Relaxed structures from a DFT study of AlMe3 adsorbed on bare Al(111)

They can include metastable forms and reference structures, such as a clean host or a free molecule. Learned potentials proposed many of the starting structures, and made any amorphous part.

A slab (Al65C3H9), relaxed in r2SCAN+rVV10 with the first 32 atoms held:
77
Lattice="11.281 0 0 -5.6405 9.7697 0 0 0 28" pbc="T T F"
Al 0 1.628 5
Al 2.82 1.628 5
Al 5.641 1.628 5
Al 8.461 1.628 5
Al -1.41 4.071 5
Al 1.41 4.071 5
Al 4.23 4.071 5
Al 7.051 4.071 5
Al -2.82 6.513 5
Al 0 6.513 5
Al 2.82 6.513 5
Al 5.641 6.513 5
Al -4.23 8.956 5
Al -1.41 8.956 5
Al 1.41 8.956 5
Al 4.23 8.956 5
Al 1.41 0.814 7.303
Al 4.23 0.814 7.303
Al 7.051 0.814 7.303
Al 9.871 0.814 7.303
Al 0 3.257 7.303
Al 2.82 3.257 7.303
Al 5.641 3.257 7.303
Al 8.461 3.257 7.303
Al -1.41 5.699 7.303
Al 1.41 5.699 7.303
Al 4.23 5.699 7.303
Al 7.051 5.699 7.303
Al -2.82 8.141 7.303
Al 0 8.141 7.303
Al 2.82 8.141 7.303
Al 5.641 8.141 7.303
Al 2.813 0.001 9.613
Al 5.622 0.001 9.608
Al 8.437 0.006 9.613
Al 11.27 0 9.609
Al 7.031 2.448 9.609
Al 1.406 2.452 9.602
Al 4.215 2.453 9.613
Al 9.852 2.452 9.613
Al -0.014 4.899 9.647
Al 2.806 4.916 9.64
Al 5.631 4.883 9.611
Al 8.447 4.896 9.61
Al -1.419 7.336 9.603
Al 4.196 7.311 9.615
Al 7.043 7.335 9.604
Al 1.414 7.31 9.655
Al -0.021 1.632 11.923
Al 2.81 1.632 11.922
Al 5.617 1.638 11.931
Al 8.434 1.636 11.944
Al -1.442 4.077 11.944
Al 1.379 4.079 11.941
Al 4.212 4.085 11.925
Al 7.036 4.077 11.929
Al -2.836 6.523 11.926
Al -0.029 6.516 11.949
Al 5.644 6.516 11.886
Al -4.237 8.963 11.933
Al -1.434 8.968 11.927
Al 1.39 8.964 11.918
Al 4.212 8.964 11.897
Al 2.811 6.525 12.382
Al 1.159 5.612 14.411
H 4.037 6.632 14.383
C 2.97 6.698 14.615
H 2.285 3.279 14.914
H 2.739 7.737 14.856
H -0.145 7.821 14.968
H 0.532 3.18 15.074
C 1.396 3.829 15.234
H -1.173 6.409 15.224
C -0.149 6.783 15.311
H 2.925 6.124 15.556
H 1.48 3.99 16.318
H 0.106 6.787 16.379

A slab (Al65C3H9), relaxed in r2SCAN+rVV10 with the first 32 atoms held:
77
Lattice="11.281 0 0 -5.6405 9.7697 0 0 0 28" pbc="T T F"
Al 0 1.628 5
Al 2.82 1.628 5
Al 5.641 1.628 5
Al 8.461 1.628 5
Al -1.41 4.071 5
Al 1.41 4.071 5
Al 4.23 4.071 5
Al 7.051 4.071 5
Al -2.82 6.513 5
Al 0 6.513 5
Al 2.82 6.513 5
Al 5.641 6.513 5
Al -4.23 8.956 5
Al -1.41 8.956 5
Al 1.41 8.956 5
Al 4.23 8.956 5
Al 1.41 0.814 7.303
Al 4.23 0.814 7.303
Al 7.051 0.814 7.303
Al 9.871 0.814 7.303
Al 0 3.257 7.303
Al 2.82 3.257 7.303
Al 5.641 3.257 7.303
Al 8.461 3.257 7.303
Al -1.41 5.699 7.303
Al 1.41 5.699 7.303
Al 4.23 5.699 7.303
Al 7.051 5.699 7.303
Al -2.82 8.141 7.303
Al 0 8.141 7.303
Al 2.82 8.141 7.303
Al 5.641 8.141 7.303
Al 2.81 0.011 9.613
Al 5.637 0.013 9.616
Al 1.409 2.443 9.611
Al 4.231 2.442 9.625
Al 7.037 2.439 9.616
Al 9.852 2.445 9.609
Al -0.011 4.891 9.613
Al 2.819 4.886 9.611
Al 5.625 4.889 9.613
Al 8.443 4.888 9.608
Al -1.421 7.341 9.608
Al 1.398 7.343 9.61
Al 7.045 7.331 9.605
Al 4.228 7.361 9.617
Al 5.61 9.755 9.617
Al 2.835 9.761 9.683
Al -0.027 1.633 11.895
Al 2.804 1.633 11.946
Al 5.604 1.65 11.939
Al -1.435 4.083 11.927
Al 1.395 4.08 11.931
Al 4.218 4.083 11.946
Al 7.029 4.08 11.933
Al -2.832 6.52 11.922
Al -0.023 6.529 11.928
Al 2.803 6.535 11.896
Al 5.622 6.528 11.907
Al -4.251 8.964 11.906
Al -1.429 8.97 11.933
Al 8.443 1.635 11.965
Al 1.396 8.969 11.967
Al 4.188 8.98 12.417
Al 8.196 0.159 14.442
H 4.487 7.765 14.633
C 4.401 8.854 14.63
H 5.401 9.294 14.617
H 9.456 2.389 15
H 1.237 7.732 15.004
H 7.714 2.62 15.13
H 0.182 9.136 15.145
C 8.524 1.906 15.303
C 1.203 8.78 15.31
H 4.038 9.084 15.648
H 8.576 1.734 16.386
H 1.385 8.816 16.392

A slab (Al65C3H9), relaxed in r2SCAN+rVV10 with the first 32 atoms held:
77
Lattice="11.281 0 0 -5.6405 9.7697 0 0 0 28" pbc="T T F"
Al 0 1.628 5
Al 2.82 1.628 5
Al 5.641 1.628 5
Al 8.461 1.628 5
Al -1.41 4.071 5
Al 1.41 4.071 5
Al 4.23 4.071 5
Al 7.051 4.071 5
Al -2.82 6.513 5
Al 0 6.513 5
Al 2.82 6.513 5
Al 5.641 6.513 5
Al -4.23 8.956 5
Al -1.41 8.956 5
Al 1.41 8.956 5
Al 4.23 8.956 5
Al 1.41 0.814 7.303
Al 4.23 0.814 7.303
Al 7.051 0.814 7.303
Al 9.871 0.814 7.303
Al 0 3.257 7.303
Al 2.82 3.257 7.303
Al 5.641 3.257 7.303
Al 8.461 3.257 7.303
Al -1.41 5.699 7.303
Al 1.41 5.699 7.303
Al 4.23 5.699 7.303
Al 7.051 5.699 7.303
Al -2.82 8.141 7.303
Al 0 8.141 7.303
Al 2.82 8.141 7.303
Al 5.641 8.141 7.303
Al 2.812 0.007 9.615
Al 5.628 0.007 9.616
Al 8.452 0.003 9.609
Al 11.263 0 9.615
Al 1.401 2.448 9.619
Al 4.22 2.446 9.615
Al 7.034 2.448 9.614
Al 9.857 2.449 9.607
Al -0.013 4.893 9.607
Al 2.812 4.9 9.615
Al 5.631 4.899 9.612
Al 8.447 4.893 9.611
Al -1.424 7.338 9.614
Al 1.402 7.333 9.609
Al 7.033 7.328 9.612
Al 4.22 7.333 9.654
Al -0.019 1.638 11.929
Al 2.807 1.636 11.945
Al 5.628 1.636 11.944
Al 8.441 1.638 11.926
Al -1.427 4.08 11.93
Al 1.392 4.082 11.929
Al 4.214 4.073 11.919
Al 7.036 4.079 11.928
Al -2.835 6.521 11.928
Al -0.018 6.525 11.926
Al -4.241 8.969 11.919
Al -1.424 8.962 11.944
Al 1.386 8.969 11.921
Al 2.816 6.526 11.996
Al 5.614 6.528 11.998
Al 4.216 8.953 11.996
Al 4.209 7.337 14.594
H 8.947 0.053 14.861
H 10.718 0.062 14.88
H 2.528 5.302 14.878
H 5.95 5.34 14.856
H 1.614 6.819 14.862
H 6.818 6.883 14.857
C 2.567 6.361 15.142
C 5.878 6.396 15.126
C 4.192 9.247 15.142
H 2.626 6.41 16.24
H 5.811 6.433 16.225
H 4.179 9.172 16.24

The free adsorbate (AlC3H9), relaxed in r2SCAN+rVV10:
13
AlC3H9
Al -0.006 0.002 -0.058
C 0.037 -1.951 -0.01
H -0.873 -2.414 -0.397
H 0.145 -2.297 1.025
H 0.887 -2.369 -0.556
C 1.67 1.004 0
H 2.485 0.499 -0.524
H 2.002 1.117 1.039
H 1.583 2.015 -0.406
C -1.714 0.948 -0.049
H -1.666 1.923 -0.54
H -2.524 0.378 -0.508
H -2.026 1.144 0.984

A slab (Al65C3H9), relaxed in rev-vdW-DF2 with the first 32 atoms held:
77
Lattice="11.4311 0 0 -5.7155 9.8996 0 0 0 28.3724" pbc="T T F"
Al 0 1.65 5.066
Al 2.857 1.65 5.066
Al 5.716 1.65 5.066
Al 8.573 1.65 5.066
Al -1.429 4.125 5.066
Al 1.429 4.125 5.066
Al 4.286 4.125 5.066
Al 7.145 4.125 5.066
Al -2.857 6.6 5.066
Al 0 6.6 5.066
Al 2.857 6.6 5.066
Al 5.716 6.6 5.066
Al -4.286 9.075 5.066
Al -1.429 9.075 5.066
Al 1.429 9.075 5.066
Al 4.286 9.075 5.066
Al 1.429 0.825 7.4
Al 4.286 0.825 7.4
Al 7.145 0.825 7.4
Al 10.002 0.825 7.4
Al 0 3.3 7.4
Al 2.858 3.3 7.4
Al 5.716 3.3 7.4
Al 8.573 3.3 7.4
Al -1.429 5.775 7.4
Al 1.429 5.775 7.4
Al 4.286 5.775 7.4
Al 7.145 5.775 7.4
Al -2.857 8.249 7.4
Al 0 8.249 7.4
Al 2.858 8.249 7.4
Al 5.716 8.249 7.4
Al -1.417 2.468 9.746
Al 1.437 2.465 9.742
Al 4.293 2.47 9.74
Al 7.152 2.471 9.743
Al -2.851 4.945 9.743
Al 0.013 4.949 9.733
Al 2.868 4.946 9.745
Al 5.723 4.946 9.741
Al -4.28 7.422 9.74
Al 4.295 7.417 9.745
Al -5.703 9.897 9.742
Al -2.844 9.892 9.732
Al 2.865 9.889 9.733
Al -1.411 7.428 9.765
Al 1.432 7.422 9.765
Al 0.006 9.883 9.764
Al 0.023 1.637 12.118
Al 2.876 1.639 12.096
Al 5.736 1.643 12.09
Al 8.597 1.639 12.096
Al -1.408 4.11 12.096
Al 1.455 4.108 12.097
Al 4.307 4.112 12.112
Al 7.166 4.113 12.113
Al -2.842 6.586 12.091
Al 2.886 6.583 12.101
Al 5.736 6.588 12.112
Al -4.268 9.065 12.096
Al -1.411 9.065 12.148
Al 4.314 9.06 12.097
Al 0.018 6.584 12.153
Al 1.452 9.065 12.153
Al 0.046 8.221 14.767
H 7.488 0.338 15.024
H 4.051 0.364 14.984
H -0.88 5.735 15.024
H 0.905 5.708 15.014
H -2.571 8.724 14.984
H 2.66 8.688 15.015
C 0.023 6.298 15.306
C -1.621 9.202 15.271
C 1.716 9.175 15.306
H 0.03 6.353 16.413
H 1.671 9.142 16.414
H -1.578 9.176 16.38

A slab (Al65C3H9), relaxed in vdW-DF2 with the first 32 atoms held:
77
Lattice="11.5698 0 0 -5.7849 10.0198 0 0 0 28.7168" pbc="T T F"
Al 0 1.67 5.128
Al 2.892 1.67 5.128
Al 5.785 1.67 5.128
Al 8.678 1.67 5.128
Al -1.446 4.175 5.128
Al 1.446 4.175 5.128
Al 4.338 4.175 5.128
Al 7.231 4.175 5.128
Al -2.892 6.68 5.128
Al 0 6.68 5.128
Al 2.892 6.68 5.128
Al 5.785 6.68 5.128
Al -4.338 9.185 5.128
Al -1.446 9.185 5.128
Al 1.446 9.185 5.128
Al 4.338 9.185 5.128
Al 1.446 0.835 7.49
Al 4.338 0.835 7.49
Al 7.231 0.835 7.49
Al 10.124 0.835 7.49
Al 0 3.34 7.49
Al 2.892 3.34 7.49
Al 5.785 3.34 7.49
Al 8.678 3.34 7.49
Al -1.446 5.845 7.49
Al 1.446 5.845 7.49
Al 4.338 5.845 7.49
Al 7.231 5.845 7.49
Al -2.892 8.349 7.49
Al 0 8.349 7.49
Al 2.892 8.349 7.49
Al 5.785 8.349 7.49
Al -1.423 2.49 9.874
Al 1.47 2.489 9.874
Al 4.362 2.493 9.874
Al 7.255 2.493 9.873
Al -2.872 4.994 9.87
Al 0.023 4.992 9.858
Al 2.921 4.992 9.868
Al 5.81 4.995 9.874
Al -4.318 7.5 9.873
Al -1.427 7.5 9.858
Al 1.472 7.499 9.86
Al 4.367 7.498 9.868
Al -5.76 10.007 9.875
Al -2.876 10.01 9.862
Al 0.022 10.011 9.858
Al 2.919 10.009 9.86
Al 0.039 6.661 12.25
Al -1.414 9.164 12.235
Al 1.481 9.159 12.247
Al 0.037 1.647 12.292
Al 2.93 1.649 12.288
Al 5.824 1.645 12.28
Al 8.714 1.646 12.282
Al 4.38 4.15 12.291
Al 7.272 4.15 12.286
Al -1.408 4.153 12.272
Al 1.488 4.153 12.271
Al -2.853 6.656 12.273
Al 2.936 6.653 12.262
Al 5.826 6.654 12.291
Al -4.303 9.161 12.288
Al 4.376 9.158 12.275
H 4.533 0.039 15.633
H 1.041 5.492 15.623
H -0.727 5.593 15.632
H 2.874 8.284 15.626
H -2.223 8.577 15.626
H 2.085 9.869 15.661
Al 0.3 7.978 15.953
C 0.185 6.002 16.078
C 2.069 8.862 16.09
C -1.354 9.064 16.079
H 0.175 5.711 17.137
H -1.601 9.221 17.138
H 2.334 8.97 17.151
